Relaxed structures: Ti6AlAs2

The amount of Cd in Ti6AlAs2 was varied, by putting it in place of one Al atom in cells of 54 and 36 atoms. In each cell the atoms and the lattice relaxed.

Ti6AlAs2 (P-62m), relaxed in PBEsol:
{"group": "P-62m", "cell": {"a": 6.822, "c": 3.554}, "sites": [["Al", "1a", 0, 0, 0], ["As", "2d", "1/3", "2/3", 0.5], ["Ti", "3f", 0, 0.4114, 0], ["Ti", "3g", 0, 0.742, 0.5]]}

Ti6AlAs2 (P-62m), relaxed in r2SCAN+D3(BJ)-ATM+SOC:
{"group": "P-62m", "cell": {"a": 6.818, "c": 3.605}, "sites": [["Al", "1a", 0, 0, 0], ["As", "2d", "1/3", "2/3", 0.5], ["Ti", "3f", 0, 0.4103, 0], ["Ti", "3g", 0, 0.7448, 0.5]]}

Ti6AlAs2 (P-62m), relaxed in HSE06:
{"group": "P-62m", "cell": {"a": 6.777, "c": 3.651}, "sites": [["Al", "1a", 0, 0, 0], ["As", "2d", "1/3", "2/3", 0.5], ["Ti", "3f", 0, 0.4099, 0], ["Ti", "3g", 0, 0.7482, 0.5]]}

Cd substituting for Al in Ti6AlAs2 (P-62m), 16.7% Cd, relaxed in r2SCAN:
{"group": "R3m", "cell": {"a": 11.907, "c": 21.665}, "sites": [["Al", "3a", 0, 0, 0.1659], ["Al", "3a", 0, 0, 0.3331], ["Al", "3a", 0, 0, 0.4998], ["Al", "3a", 0, 0, 0.6669], ["Al", "3a", 0, 0, 0.8344], ["As", "18c", 0.0004, 0.3345, 0.9168], ["As", "18c", 0.0005, 0.3346, 0.0832], ["Cd", "3a", 0, 0, 0.0003], ["Ti", "9b", 0.0531, 0.5266, 0.6666], ["Ti", "9b", 0.0596, 0.5298, 0.8331], ["Ti", "9b", 0.0599, 0.5299, 0.5002], ["Ti", "9b", 0.0601, 0.5301, 0.9999], ["Ti", "9b", 0.0604, 0.5302, 0.1666], ["Ti", "9b", 0.0615, 0.5308, 0.3334], ["Ti", "9b", 0.1699, 0.085, 0.5833], ["Ti", "9b", 0.17, 0.085, 0.7505], ["Ti", "9b", 0.1701, 0.0851, 0.2497], ["Ti", "9b", 0.1702, 0.0851, 0.4164], ["Ti", "9b", 0.1759, 0.0879, 0.9153], ["Ti", "9b", 0.1759, 0.088, 0.085]]}

Cd substituting for Al in Ti6AlAs2 (P-62m), 16.7% Cd, relaxed in PBEsol:
{"group": "R3m", "cell": {"a": 11.868, "c": 21.257}, "sites": [["Al", "3a", 0, 0, 0.1656], ["Al", "3a", 0, 0, 0.3332], ["Al", "3a", 0, 0, 0.4999], ["Al", "3a", 0, 0, 0.6667], ["Al", "3a", 0, 0, 0.8345], ["As", "18c", 0.0005, 0.3347, 0.0832], ["As", "18c", 0.0006, 0.3346, 0.9168], ["Cd", "3a", 0, 0, 0.0002], ["Ti", "9b", 0.0533, 0.5266, 0.6666], ["Ti", "9b", 0.059, 0.5295, 0.833], ["Ti", "9b", 0.0594, 0.5297, 0.5003], ["Ti", "9b", 0.0595, 0.5298, 0.9999], ["Ti", "9b", 0.0597, 0.5299, 0.1666], ["Ti", "9b", 0.0609, 0.5304, 0.3334], ["Ti", "9b", 0.1716, 0.0858, 0.7504], ["Ti", "9b", 0.1717, 0.0859, 0.2497], ["Ti", "9b", 0.1721, 0.086, 0.5832], ["Ti", "9b", 0.1721, 0.0861, 0.4165], ["Ti", "9b", 0.1777, 0.0888, 0.9155], ["Ti", "9b", 0.1779, 0.0889, 0.0848]]}

Cd substituting for Al in Ti6AlAs2 (P-62m), 16.7% Cd, relaxed in r2SCAN+D3(BJ)-ATM+SOC:
{"group": "R3m", "cell": {"a": 11.868, "c": 21.533}, "sites": [["Al", "3a", 0, 0, 0.1658], ["Al", "3a", 0, 0, 0.3331], ["Al", "3a", 0, 0, 0.4998], ["Al", "3a", 0, 0, 0.6669], ["Al", "3a", 0, 0, 0.8344], ["As", "18c", 0.0004, 0.3345, 0.9168], ["As", "18c", 0.0005, 0.3347, 0.0832], ["Cd", "3a", 0, 0, 0.0002], ["Ti", "9b", 0.0532, 0.5266, 0.6666], ["Ti", "9b", 0.0596, 0.5298, 0.8331], ["Ti", "9b", 0.0599, 0.5299, 0.5002], ["Ti", "9b", 0.0601, 0.53, 0.9999], ["Ti", "9b", 0.0603, 0.5302, 0.1666], ["Ti", "9b", 0.0615, 0.5307, 0.3334], ["Ti", "9b", 0.1702, 0.0851, 0.5833], ["Ti", "9b", 0.1702, 0.0851, 0.7505], ["Ti", "9b", 0.1703, 0.0852, 0.2497], ["Ti", "9b", 0.1704, 0.0852, 0.4165], ["Ti", "9b", 0.1762, 0.0881, 0.9153], ["Ti", "9b", 0.1762, 0.0881, 0.085]]}

Cd substituting for Al in Ti6AlAs2 (P-62m), 16.7% Cd, relaxed in HSE06:
{"group": "R3m", "cell": {"a": 11.812, "c": 21.748}, "sites": [["Al", "3a", 0, 0, 0.166], ["Al", "3a", 0, 0, 0.3329], ["Al", "3a", 0, 0, 0.4998], ["Al", "3a", 0, 0, 0.6671], ["Al", "3a", 0, 0, 0.8344], ["As", "18c", 0.0002, 0.3345, 0.9167], ["As", "18c", 0.0006, 0.3347, 0.0831], ["Cd", "3a", 0, 0, 0.0003], ["Ti", "9b", 0.0524, 0.5262, 0.6666], ["Ti", "9b", 0.0592, 0.5296, 0.8332], ["Ti", "9b", 0.0594, 0.5297, 0.5001], ["Ti", "9b", 0.06, 0.53, 0.9999], ["Ti", "9b", 0.0602, 0.5301, 0.1667], ["Ti", "9b", 0.0614, 0.5307, 0.3335], ["Ti", "9b", 0.1682, 0.0841, 0.5834], ["Ti", "9b", 0.1686, 0.0843, 0.4163], ["Ti", "9b", 0.1686, 0.0843, 0.7506], ["Ti", "9b", 0.169, 0.0845, 0.2497], ["Ti", "9b", 0.1746, 0.0873, 0.9151], ["Ti", "9b", 0.1746, 0.0873, 0.0852]]}

Cd substituting for Al in Ti6AlAs2 (P-62m), 25% Cd, relaxed in r2SCAN:
{"group": "P-62m", "cell": {"a": 6.886, "c": 14.44}, "sites": [["Al", "1b", 0, 0, 0.5], ["Al", "2e", 0, 0, 0.2504], ["As", "4h", "1/3", "2/3", 0.1248], ["As", "4h", "1/3", "2/3", 0.3755], ["Cd", "1a", 0, 0, 0], ["Ti", "3f", 0, 0.4182, 0], ["Ti", "3g", 0, 0.4098, 0.5], ["Ti", "6i", 0, 0.4102, 0.2507], ["Ti", "6i", 0, 0.7383, 0.1284], ["Ti", "6i", 0, 0.7436, 0.3754]]}

Cd substituting for Al in Ti6AlAs2 (P-62m), 25% Cd, relaxed in PBEsol:
{"group": "P-62m", "cell": {"a": 6.863, "c": 14.17}, "sites": [["Al", "1b", 0, 0, 0.5], ["Al", "2e", 0, 0, 0.2505], ["As", "4h", "1/3", "2/3", 0.1248], ["As", "4h", "1/3", "2/3", 0.3755], ["Cd", "1a", 0, 0, 0], ["Ti", "3f", 0, 0.4182, 0], ["Ti", "3g", 0, 0.4108, 0.5], ["Ti", "6i", 0, 0.4111, 0.2506], ["Ti", "6i", 0, 0.7358, 0.1281], ["Ti", "6i", 0, 0.7407, 0.3755]]}

Cd substituting for Al in Ti6AlAs2 (P-62m), 25% Cd, relaxed in r2SCAN+D3(BJ)-ATM+SOC:
{"group": "P-62m", "cell": {"a": 6.864, "c": 14.35}, "sites": [["Al", "1b", 0, 0, 0.5], ["Al", "2e", 0, 0, 0.2504], ["As", "4h", "1/3", "2/3", 0.1248], ["As", "4h", "1/3", "2/3", 0.3755], ["Cd", "1a", 0, 0, 0], ["Ti", "3f", 0, 0.4181, 0], ["Ti", "3g", 0, 0.4099, 0.5], ["Ti", "6i", 0, 0.4102, 0.2507], ["Ti", "6i", 0, 0.7378, 0.1283], ["Ti", "6i", 0, 0.7431, 0.3754]]}

Cd substituting for Al in Ti6AlAs2 (P-62m), 25% Cd, relaxed in HSE06:
{"group": "P-62m", "cell": {"a": 6.841, "c": 14.445}, "sites": [["Al", "1b", 0, 0, 0.5], ["Al", "2e", 0, 0, 0.25], ["As", "4h", "1/3", "2/3", 0.1248], ["As", "4h", "1/3", "2/3", 0.3756], ["Cd", "1a", 0, 0, 0], ["Ti", "3f", 0, 0.4188, 0], ["Ti", "3g", 0, 0.4099, 0.5], ["Ti", "6i", 0, 0.4105, 0.2506], ["Ti", "6i", 0, 0.7387, 0.1284], ["Ti", "6i", 0, 0.7452, 0.3753]]}
